Relaxed structures from a DFT study of these cases:
- an O vacancy with added N near the interface of amorphous HfO2 on amorphous InGa3Zn2O8
- an O vacancy near the interface of amorphous HfO2 on amorphous InGa3Zn2O8

They can include metastable forms and reference structures, such as a clean host or a free molecule. Learned potentials proposed many of the starting structures, and made any amorphous part.

A periodic cell (Ga30Hf40In10NO159Zn20, charge +3), relaxed in r2SCAN:
260
Lattice="11 0 0 0 11 0 0 0 25.96" pbc="T T T"
O 6.339 8.356 0.004
Ga 0.878 4.79 0.27
O 0.649 1.295 0.365
Ga 1.847 9.311 0.561
O 4.544 5.7 0.736
O 4.298 10.959 0.659
O 0.618 7.966 0.79
O 3.496 8.432 0.915
Zn 4.79 1.858 1.002
O 10.292 5.783 0.975
In 9.722 2.43 1.085
O 7.711 9.939 1.333
Zn 7.292 0.83 1.728
O 1.868 5.486 1.725
O 7.208 5.853 1.719
Zn 7.118 7.952 1.802
In 9.811 9.816 1.828
O 1.054 10.334 1.918
Ga 1.427 1.287 2.11
O 6.248 2.596 2.143
Zn 5.763 4.551 2.138
Ga 4.531 9.752 2.102
O 3.182 2.012 2.171
O 0.621 3.046 2.338
Ga 0.538 6.763 2.294
O 9.101 7.779 2.295
O 9.354 0.853 2.447
Ga 8.926 5.578 2.531
In 3.493 6.756 2.487
O 8.909 3.697 2.566
Zn 2.697 3.817 2.736
O 5.266 8.062 2.863
O 5.79 0.04 2.982
O 1.731 7.856 3.17
O 4.284 4.9 3.402
O 3.37 10.155 3.477
Zn 7.578 2.82 3.642
O 10.611 5.79 3.579
Zn 4.083 0.995 3.699
Ga 1.529 9.666 3.724
Ga 0.222 4.069 3.86
O 1.202 0.761 4.023
O 10.339 9.647 3.981
O 8.179 6.079 4.256
In 10.108 0.809 4.466
In 9.102 7.952 4.462
Ga 6.776 10.644 4.464
O 1.939 4.263 4.591
Ga 5.493 7.883 4.717
O 7.142 8.883 4.687
O 8.031 1.004 4.892
O 3.504 6.908 4.873
O 10.315 2.958 5.008
O 6.627 3.572 5.092
O 3.712 2.001 5.234
Ga 3.502 5.064 5.189
Ga 7.232 5.211 5.514
O 1.679 9.354 5.595
O 5.9 6.433 5.731
O 5.902 0.241 5.973
In 1.937 1.263 5.973
Ga 2.809 8.052 6.108
Zn 5.075 2.924 6.152
O 9.765 7.916 6.434
O 4.623 8.7 6.367
O 10.862 0.319 6.472
Zn 0.053 9.316 6.636
Ga 7.458 1.163 6.724
Ga 10.51 3.419 6.766
O 4.096 4.544 6.888
Ga 4.777 10.399 7.119
O 7.953 5.251 7.24
O 1.069 2.606 7.345
O 10.566 5.154 7.294
O 3.087 0.085 7.386
Zn 5.685 7.226 7.431
O 9.108 2.342 7.467
O 6.306 2.358 7.553
Ga 9.162 6.64 7.597
O 2.12 7.424 7.698
O 8.329 10.811 7.739
Ga 9.984 0.675 8.066
Zn 0.994 5.905 8.203
O 7.425 7.672 8.252
In 7.749 3.637 8.559
O 0.47 9.819 8.606
O 5.788 10.459 8.661
Ga 4.247 4.673 8.813
Ga 7.476 9.466 8.805
Ga 2.244 10.362 8.856
Zn 1.846 2.619 9.024
O 4.636 6.642 8.969
Zn 5.462 1.555 9.212
O 3.838 2.882 9.225
O 10.275 6.961 9.166
Ga 2.9 7.426 9.435
O 3.523 9.2 9.513
O 2.434 5.501 9.577
O 6.116 4.596 9.714
O 10.114 1.085 9.866
O 7.243 2.033 9.941
O 2.046 0.756 10.008
Ga 10.763 8.72 9.952
O 8.99 9.416 10.028
In 6.426 6.67 10.221
O 8.925 4.267 10.303
O 6.472 8.868 10.516
Ga 9.646 5.933 10.629
O 1.393 7.896 10.622
Ga 4.899 9.921 10.637
Ga 8.505 0.998 10.72
O 1.26 3.184 10.777
O 4.913 0.746 10.938
Zn 0.561 0.38 11.12
O 8.277 6.951 11.194
In 3.303 2.015 11.308
Zn 7.135 3.618 11.282
Ga 1.949 4.902 11.346
O 0.082 5.372 11.638
Ga 8.053 8.87 11.609
O 3.567 4.044 11.769
In 10.4 3.26 11.914
O 10.986 9.592 11.86
O 5.469 6.424 12.072
O 8.012 10.85 12.07
O 8.489 2.357 12.162
O 4.444 9.235 12.303
Ga 1.086 8.078 12.499
O 10.831 1.247 12.68
Ga 4.871 4.846 12.679
O 2.17 6.314 12.836
O 2.614 0.993 13
O 6.113 3.422 13.031
Zn 5.764 8.056 13.15
O 7.655 8.463 13.345
Zn 9.915 10.552 13.251
O 10.571 7.38 13.395
Zn 3.42 10.269 13.437
Hf 7.42 1.42 13.521
O 1.138 3.623 13.453
O 9.582 4.41 13.672
Hf 0.281 5.521 13.856
O 2.006 8.551 14.105
Hf 1.195 1.805 14.192
O 5.464 0.812 14.297
Zn 8.922 7.476 14.443
O 4.471 5.166 14.486
O 8.459 0.085 14.613
Hf 3.205 6.87 14.687
O 4.97 7.971 14.946
O 7.682 2.605 15.125
O 0.264 10.847 15.104
N 5.059 1.594 15.187
Hf 5.937 3.896 15.222
O 10.408 2.313 15.279
O 3.204 10.401 15.316
O 1.719 5.662 15.365
O 10.161 5.893 15.65
Hf 9.212 4.056 15.685
O 7.294 5.211 15.678
O 2.395 2.058 15.849
Hf 1.478 9.465 16.046
Hf 9.603 0.735 16.111
O 8.042 7.961 16.088
Hf 6.133 8.519 16.53
O 2.671 7.684 16.613
O 10.997 8.11 16.736
Hf 3.926 0.477 16.798
O 0.032 3.976 17.033
O 5.443 3.852 17.125
Hf 0.722 6.211 17.079
Hf 1.792 3.048 17.464
O 10.04 10.336 17.534
O 5.739 1.044 17.605
O 8.491 4.203 17.625
O 5.496 7.046 17.617
O 4.725 9.617 17.598
O 2.206 10.51 17.673
Hf 9.122 8.454 17.783
O 9.306 1.76 17.854
Hf 6.921 5.458 17.888
O 7.361 9.604 17.937
O 2.243 4.926 18.057
O 3.366 1.943 18.244
Hf 3.604 7.963 18.484
O 0.777 1.792 18.663
O 8.213 6.801 18.661
Hf 5.262 2.764 18.893
Hf 10.016 3.58 18.869
O 10.734 5.712 18.859
O 1.629 7.524 19.004
Hf 10.071 0.439 19.242
Hf 6.47 10.932 19.33
O 6.084 4.644 19.499
Hf 2.609 0.45 19.591
O 10.107 8.354 19.575
O 3.831 6.415 19.733
O 6.933 1.992 19.783
Hf 1.75 5.613 19.988
O 3.246 9.415 20.009
O 4.635 0.831 20.057
O 8.394 10.75 20.144
O 8.789 4.484 20.183
O 0.747 10.691 20.17
O 0.724 3.873 20.28
Hf 9.446 6.426 20.447
O 9.763 2.086 20.497
O 4.196 3.371 20.519
Hf 0.876 8.701 20.611
O 6.154 9.697 20.949
O 2.298 1.629 21.218
Hf 7.639 3.195 21.312
Hf 4.744 5.255 21.267
O 0.392 6.718 21.288
O 8.06 7.628 21.312
Hf 0.466 2.332 21.596
O 2.645 5.522 21.787
Hf 4.367 8.979 21.902
Hf 8.146 9.561 21.852
O 6.653 4.833 22.023
O 5.312 7.13 22.037
O 10.3 9.409 21.967
Hf 4.21 1.991 22.109
O 2.31 8.358 22.12
O 9.148 5.63 22.417
O 6.232 2.084 22.491
O 4.163 10.908 22.513
O 8.698 2.811 22.98
O 4.261 3.954 22.964
Hf 7.268 6.614 22.959
O 0.466 3.512 23.144
Hf 1.646 6.691 23.148
O 0.418 0.929 23.239
O 7.281 8.637 23.52
O 8.713 10.716 23.501
Hf 10.705 10.12 23.796
O 3.184 1.678 24.047
Hf 9.625 4.408 23.953
O 0.335 8.152 23.969
O 4.319 8.877 24.008
Hf 7.112 2.152 24.427
O 3.138 6.338 24.424
O 5.838 5.929 24.482
O 0.336 5.752 24.56
Hf 3.924 10.81 24.576
O 6.071 0.256 24.651
Hf 1.273 2.172 24.68
O 8.56 6.4 24.702
Hf 4.162 4.456 24.872
O 1.92 10.227 24.936
O 8.048 3.841 25.16
Hf 7.522 9.948 25.176
O 5.434 2.949 25.406
Hf 10.215 7.322 25.436
Hf 4.685 7.424 25.385
O 10.688 3.458 25.532
O 2.342 3.794 25.505
O 9.642 9.378 25.531
Zn 7.21 5.426 25.839
O 8.207 1.19 25.867

A periodic cell (Ga30Hf40In10NO159Zn20, charge +2, net moment 1 μB), relaxed in r2SCAN:
260
Lattice="11 0 0 0 11 0 0 0 25.96" pbc="T T T"
O 6.344 8.364 0.01
Ga 0.891 4.814 0.249
O 0.651 1.299 0.368
Ga 1.85 9.319 0.565
O 4.549 5.712 0.74
O 4.3 10.962 0.662
O 0.621 7.974 0.791
O 3.497 8.437 0.918
Zn 4.791 1.861 1.003
O 10.296 5.799 0.971
In 9.735 2.431 1.091
O 7.716 9.944 1.341
Zn 7.297 0.836 1.732
O 1.866 5.484 1.722
O 7.207 5.855 1.725
Zn 7.115 7.955 1.809
In 9.81 9.816 1.841
O 1.052 10.334 1.927
Ga 1.423 1.28 2.12
O 6.249 2.594 2.147
Zn 5.76 4.55 2.135
Ga 4.527 9.752 2.104
O 3.178 2.006 2.172
Ga 0.536 6.761 2.292
O 9.094 7.777 2.313
O 0.616 3.031 2.357
O 9.359 0.855 2.461
Ga 8.925 5.583 2.535
In 3.493 6.75 2.487
O 8.909 3.701 2.563
Zn 2.683 3.812 2.731
O 5.259 8.06 2.869
O 5.787 0.037 2.981
O 1.731 7.854 3.165
O 4.276 4.885 3.397
O 3.366 10.154 3.482
Zn 7.585 2.821 3.647
O 10.611 5.785 3.578
Zn 4.082 0.994 3.704
Ga 1.528 9.66 3.736
Ga 0.206 4.06 3.872
O 1.197 0.752 4.04
O 10.329 9.642 3.992
O 8.182 6.062 4.27
In 10.103 0.798 4.489
In 9.092 7.943 4.479
Ga 6.768 10.635 4.465
O 1.928 4.249 4.588
Ga 5.482 7.875 4.724
O 7.133 8.875 4.687
O 8.023 0.989 4.902
O 3.49 6.884 4.87
O 10.285 2.953 5.013
O 6.624 3.561 5.092
O 3.707 2.012 5.228
Ga 3.494 5.041 5.187
Ga 7.228 5.197 5.528
O 1.657 9.321 5.598
O 5.897 6.423 5.729
O 5.881 0.226 5.967
In 1.932 1.284 5.982
Ga 2.785 8.017 6.112
Zn 5.077 2.914 6.159
O 9.748 7.901 6.448
O 4.6 8.676 6.359
O 10.855 0.322 6.501
Zn 0.034 9.307 6.647
Ga 7.447 1.131 6.737
Ga 10.473 3.403 6.778
O 4.097 4.535 6.883
Ga 4.755 10.374 7.113
O 1.069 2.645 7.325
O 10.533 5.141 7.292
O 7.933 5.219 7.258
O 3.067 0.072 7.368
Zn 5.661 7.198 7.437
O 9.091 2.316 7.492
O 6.295 2.329 7.558
Ga 9.133 6.626 7.617
O 2.085 7.387 7.692
O 8.319 10.771 7.73
Ga 9.958 0.635 8.11
Zn 0.956 5.874 8.227
O 7.409 7.641 8.243
In 7.726 3.609 8.592
O 0.431 9.801 8.61
O 5.783 10.415 8.637
Ga 4.225 4.656 8.818
Ga 7.462 9.431 8.808
Ga 2.208 10.357 8.838
Zn 1.787 2.627 9.031
O 4.603 6.624 8.966
Zn 5.438 1.529 9.2
O 3.799 2.869 9.205
O 10.254 6.929 9.185
Ga 2.861 7.404 9.435
O 3.489 9.177 9.45
O 2.4 5.48 9.584
O 6.084 4.572 9.704
O 10.051 1.051 9.909
O 1.988 0.758 9.968
O 7.203 2.016 9.969
Ga 10.744 8.707 9.98
O 8.964 9.358 10.031
In 6.386 6.633 10.234
O 8.892 4.23 10.352
O 6.439 8.833 10.505
O 1.379 7.891 10.633
Ga 4.853 9.868 10.603
Ga 9.619 5.909 10.654
Ga 8.449 1.001 10.807
O 1.213 3.163 10.787
O 4.826 0.691 10.858
Zn 0.553 0.394 11.149
O 8.233 6.914 11.198
In 3.275 2.011 11.271
Zn 7.119 3.587 11.332
Ga 1.918 4.871 11.362
O 0.06 5.348 11.644
Ga 8.011 8.838 11.616
O 3.551 4.029 11.76
O 10.976 9.6 11.863
In 10.331 3.24 11.973
O 5.404 6.412 12.065
O 7.996 10.781 12.1
O 4.348 9.16 12.244
O 8.403 2.291 12.259
Ga 1.084 8.1 12.517
O 10.801 1.246 12.708
Ga 4.826 4.841 12.712
O 2.16 6.299 12.838
O 2.555 0.99 12.932
O 6.113 3.479 13.047
Zn 5.709 8.048 13.127
Zn 9.799 10.584 13.185
O 10.542 7.371 13.35
O 7.606 8.411 13.35
O 1.126 3.625 13.45
Zn 3.608 10.413 13.401
Hf 7.271 1.391 13.686
O 9.575 4.433 13.686
O 5.376 0.568 13.859
Hf 0.287 5.535 13.854
Hf 1.21 1.801 14.192
O 1.959 8.496 14.157
Zn 8.914 7.464 14.435
O 4.464 5.147 14.521
O 8.445 0.076 14.671
Hf 3.206 6.861 14.693
N 5.306 1.398 14.943
O 4.964 7.964 14.94
O 7.764 2.66 15.19
Hf 5.971 3.852 15.223
O 0.303 10.898 15.156
O 10.46 2.352 15.299
O 3.217 10.419 15.263
O 1.724 5.646 15.374
O 10.176 5.932 15.649
Hf 9.244 4.073 15.705
O 7.271 5.222 15.688
O 2.469 2.087 15.815
Hf 1.528 9.493 16.017
Hf 9.633 0.768 16.107
O 8.068 7.973 16.093
Hf 6.147 8.537 16.502
O 2.679 7.67 16.625
Hf 4.013 0.572 16.672
O 0.019 8.149 16.756
O 0.062 4.014 17.043
O 5.453 3.812 17.118
Hf 0.743 6.252 17.072
Hf 1.832 3.075 17.43
O 4.735 9.636 17.507
O 10.008 10.363 17.546
O 8.525 4.246 17.64
O 5.515 7.073 17.612
O 2.289 10.56 17.632
O 5.766 1.036 17.681
Hf 9.13 8.473 17.784
O 9.346 1.8 17.863
Hf 6.935 5.479 17.872
O 7.358 9.592 17.965
O 2.27 4.941 18.064
O 3.413 1.964 18.204
Hf 3.643 7.997 18.462
O 0.819 1.837 18.646
O 8.226 6.81 18.672
Hf 5.289 2.768 18.902
Hf 10.059 3.605 18.87
O 10.768 5.742 18.866
O 1.662 7.562 19.02
Hf 10.102 0.468 19.237
Hf 6.502 10.96 19.336
Hf 2.665 0.462 19.531
O 6.101 4.664 19.488
O 10.117 8.364 19.585
O 3.861 6.445 19.726
O 6.971 2.016 19.809
Hf 1.778 5.644 19.977
O 3.334 9.446 19.988
O 4.66 0.882 20.101
O 0.795 10.696 20.112
O 8.43 10.771 20.148
O 8.824 4.493 20.195
O 0.748 3.909 20.301
Hf 9.465 6.439 20.444
O 9.809 2.101 20.506
O 4.202 3.4 20.512
Hf 0.88 8.723 20.605
O 6.185 9.723 20.972
O 2.321 1.625 21.197
Hf 4.764 5.275 21.248
Hf 7.667 3.217 21.32
O 0.406 6.738 21.298
O 8.089 7.648 21.327
Hf 0.511 2.356 21.589
O 2.671 5.555 21.782
Hf 4.393 8.998 21.889
Hf 8.164 9.583 21.853
O 6.668 4.854 22.018
O 5.337 7.15 22.039
O 10.326 9.453 21.964
Hf 4.226 1.995 22.087
O 2.329 8.387 22.105
O 9.158 5.639 22.427
O 6.248 2.106 22.504
O 4.186 10.918 22.524
O 8.716 2.816 22.992
O 4.272 3.966 22.956
Hf 7.281 6.631 22.96
Hf 1.664 6.72 23.133
O 0.439 0.944 23.24
O 0.485 3.521 23.156
O 7.298 8.653 23.529
O 8.726 10.732 23.511
Hf 10.719 10.143 23.8
O 3.192 1.686 24.048
Hf 9.639 4.414 23.954
O 0.344 8.172 23.963
O 4.326 8.885 24.01
Hf 7.12 2.164 24.431
O 3.145 6.349 24.425
O 5.845 5.939 24.485
O 0.35 5.771 24.552
Hf 3.933 10.819 24.574
O 6.082 0.267 24.664
Hf 1.286 2.182 24.684
O 8.565 6.418 24.71
Hf 4.173 4.465 24.856
O 1.926 10.237 24.942
O 8.055 3.855 25.16
Hf 7.532 9.957 25.18
O 5.442 2.961 25.413
Hf 10.224 7.337 25.427
Hf 4.689 7.434 25.385
O 10.7 3.473 25.541
O 2.354 3.805 25.504
O 9.651 9.389 25.54
Zn 7.218 5.439 25.841
O 8.218 1.202 25.877

A periodic cell (Ga30Hf40In10NO159Zn20, charge +3, net moment 2 μB), relaxed in r2SCAN:
260
Lattice="11 0 0 0 11 0 0 0 25.96" pbc="T T T"
O 6.345 8.348 0.007
Ga 0.883 4.788 0.272
O 0.654 1.291 0.365
Ga 1.851 9.308 0.563
O 4.548 5.695 0.737
O 4.3 10.956 0.663
O 0.625 7.96 0.788
O 3.499 8.428 0.916
Zn 4.792 1.855 1.006
O 10.294 5.781 0.976
In 9.725 2.428 1.087
O 7.713 9.934 1.337
Zn 7.295 0.827 1.733
O 1.871 5.483 1.727
O 7.211 5.852 1.723
Zn 7.122 7.949 1.807
In 9.813 9.815 1.832
O 1.055 10.33 1.919
Ga 1.428 1.284 2.112
O 6.25 2.593 2.147
Zn 5.765 4.549 2.139
Ga 4.533 9.749 2.105
O 3.184 2.009 2.173
O 0.621 3.043 2.339
Ga 0.54 6.761 2.295
O 9.106 7.777 2.3
O 9.356 0.851 2.451
Ga 8.929 5.576 2.535
In 3.494 6.754 2.488
O 8.911 3.696 2.568
Zn 2.699 3.814 2.737
O 5.267 8.06 2.864
O 5.792 0.037 2.985
O 1.732 7.855 3.17
O 4.285 4.897 3.403
O 3.371 10.152 3.479
Zn 7.581 2.819 3.645
O 10.614 5.787 3.58
Zn 4.084 0.992 3.701
Ga 1.531 9.664 3.725
Ga 0.221 4.065 3.861
O 1.202 0.76 4.025
O 10.339 9.646 3.985
O 8.184 6.076 4.262
In 10.109 0.807 4.47
In 9.102 7.951 4.466
Ga 6.777 10.644 4.469
O 1.939 4.257 4.591
Ga 5.493 7.883 4.716
O 7.143 8.883 4.689
O 8.032 1.002 4.897
O 3.503 6.905 4.873
O 10.311 2.956 5.009
O 6.632 3.569 5.097
O 3.714 2.001 5.233
Ga 3.501 5.061 5.188
Ga 7.233 5.209 5.518
O 1.677 9.354 5.595
O 5.901 6.433 5.729
O 5.903 0.242 5.977
In 1.936 1.272 5.974
Ga 2.807 8.05 6.106
Zn 5.078 2.923 6.152
O 9.762 7.919 6.439
O 4.62 8.701 6.363
O 10.861 0.323 6.478
Zn 0.052 9.318 6.637
Ga 7.46 1.163 6.73
Ga 10.501 3.418 6.767
O 4.097 4.543 6.884
Ga 4.773 10.4 7.118
O 7.949 5.248 7.247
O 1.067 2.616 7.342
O 10.559 5.155 7.288
O 3.084 0.09 7.384
Zn 5.683 7.23 7.426
O 9.104 2.341 7.475
O 6.304 2.357 7.558
Ga 9.158 6.639 7.598
O 2.11 7.426 7.693
O 8.328 10.81 7.746
Ga 9.984 0.671 8.076
Zn 0.988 5.904 8.197
O 7.421 7.67 8.253
In 7.743 3.637 8.571
O 0.466 9.823 8.607
O 5.785 10.453 8.659
Ga 4.245 4.681 8.806
Ga 7.477 9.463 8.807
Ga 2.239 10.374 8.855
Zn 1.831 2.632 9.027
O 4.626 6.648 8.956
Zn 5.455 1.569 9.209
O 3.825 2.897 9.228
O 10.27 6.954 9.169
Ga 2.893 7.431 9.429
O 3.513 9.204 9.508
O 2.424 5.506 9.572
O 6.109 4.604 9.708
O 10.105 1.082 9.877
O 2.033 0.771 10.001
O 7.235 2.039 9.957
Ga 10.768 8.718 9.951
O 8.995 9.397 10.03
In 6.412 6.677 10.214
O 8.922 4.258 10.322
O 6.474 8.877 10.514
Ga 9.636 5.932 10.631
O 1.391 7.895 10.621
Ga 4.898 9.93 10.616
Ga 8.499 1.006 10.736
O 1.238 3.193 10.781
O 4.887 0.755 10.91
Zn 0.565 0.396 11.134
O 8.26 6.938 11.2
In 3.295 2.034 11.302
Zn 7.134 3.628 11.305
Ga 1.931 4.913 11.337
O 0.074 5.384 11.646
Ga 8.053 8.859 11.607
O 3.539 4.059 11.784
In 10.381 3.265 11.927
O 0.004 9.598 11.864
O 5.401 6.479 12.039
O 8.033 10.832 12.076
O 8.469 2.344 12.192
O 4.442 9.268 12.295
Ga 1.092 8.084 12.502
O 10.812 1.25 12.694
Ga 4.845 4.894 12.665
O 2.159 6.336 12.84
O 2.565 1.005 12.976
O 6.124 3.541 13.017
Zn 5.75 8.078 13.143
O 7.643 8.46 13.343
Zn 9.945 10.532 13.263
O 10.566 7.398 13.403
Zn 3.448 10.334 13.415
O 1.121 3.635 13.47
Hf 7.449 1.349 13.552
O 9.57 4.425 13.671
Hf 0.277 5.537 13.86
N 5.347 0.968 14.134
O 2.003 8.567 14.119
Hf 1.181 1.819 14.203
Zn 8.912 7.48 14.44
O 4.468 5.208 14.484
O 8.481 0.04 14.646
Hf 3.209 6.886 14.69
O 4.976 7.994 14.946
O 4.866 1.719 15.011
O 7.636 2.606 15.113
O 0.279 10.847 15.119
Hf 5.964 3.946 15.192
O 10.366 2.302 15.265
O 3.239 10.419 15.3
O 1.718 5.68 15.363
Hf 9.215 4.045 15.676
O 7.293 5.25 15.661
O 10.162 5.883 15.66
O 2.338 2.034 15.884
Hf 1.504 9.46 16.035
Hf 9.625 0.711 16.137
O 8.058 7.974 16.09
Hf 6.144 8.523 16.531
O 2.686 7.694 16.616
O 0.016 8.118 16.732
Hf 3.936 0.482 16.795
O 0.032 3.954 17.032
O 5.466 3.829 17.097
Hf 0.725 6.212 17.079
Hf 1.791 3.043 17.496
O 5.73 1.019 17.648
O 8.485 4.196 17.607
O 5.503 7.046 17.614
O 4.733 9.614 17.586
O 10.068 10.327 17.563
O 2.268 10.527 17.666
Hf 9.13 8.453 17.79
O 9.312 1.748 17.866
Hf 6.922 5.46 17.892
O 7.375 9.603 17.948
O 2.243 4.937 18.052
O 3.38 1.941 18.249
Hf 3.616 7.965 18.488
O 0.782 1.776 18.684
O 8.216 6.8 18.66
Hf 5.275 2.759 18.887
Hf 10.006 3.577 18.864
O 10.731 5.71 18.852
O 1.635 7.53 19.008
Hf 10.082 0.436 19.266
Hf 6.476 10.941 19.34
O 6.071 4.655 19.485
Hf 2.631 0.449 19.605
O 10.109 8.345 19.584
O 3.834 6.415 19.735
O 6.943 1.999 19.793
Hf 1.754 5.617 19.986
O 3.275 9.415 20.009
O 4.641 0.843 20.096
O 8.776 4.483 20.168
O 0.767 10.678 20.169
O 8.401 10.754 20.158
O 0.73 3.872 20.262
Hf 9.448 6.418 20.447
O 9.766 2.094 20.509
O 4.205 3.368 20.516
Hf 0.875 8.694 20.62
O 6.16 9.693 20.961
O 2.303 1.632 21.225
Hf 7.656 3.186 21.328
Hf 4.747 5.248 21.264
O 0.393 6.708 21.29
O 8.067 7.622 21.317
Hf 0.476 2.343 21.599
O 2.647 5.516 21.785
Hf 4.377 8.973 21.906
Hf 8.146 9.556 21.859
O 6.657 4.826 22.016
O 5.319 7.123 22.04
O 10.306 9.412 21.968
Hf 4.223 1.983 22.106
O 2.316 8.35 22.118
O 9.148 5.61 22.411
O 6.244 2.08 22.499
O 4.163 10.901 22.521
O 8.709 2.802 22.997
O 4.268 3.949 22.963
Hf 7.269 6.606 22.958
O 0.476 3.519 23.145
Hf 1.651 6.684 23.149
O 0.419 0.932 23.238
O 7.286 8.628 23.526
O 8.717 10.71 23.507
Hf 10.71 10.12 23.799
Hf 9.628 4.408 23.963
O 0.337 8.149 23.966
O 4.323 8.871 24.013
O 3.19 1.674 24.052
Hf 7.117 2.147 24.437
O 3.144 6.333 24.423
O 5.844 5.922 24.483
O 0.341 5.751 24.563
Hf 3.927 10.806 24.58
O 6.075 0.25 24.657
Hf 1.28 2.168 24.682
O 8.568 6.39 24.698
Hf 4.167 4.449 24.87
O 1.92 10.223 24.936
O 8.052 3.836 25.171
Hf 7.526 9.942 25.18
O 5.439 2.945 25.41
Hf 10.219 7.321 25.436
Hf 4.69 7.418 25.388
O 10.694 3.454 25.534
O 2.346 3.792 25.507
O 9.647 9.375 25.535
Zn 7.215 5.425 25.843
O 8.212 1.184 25.874
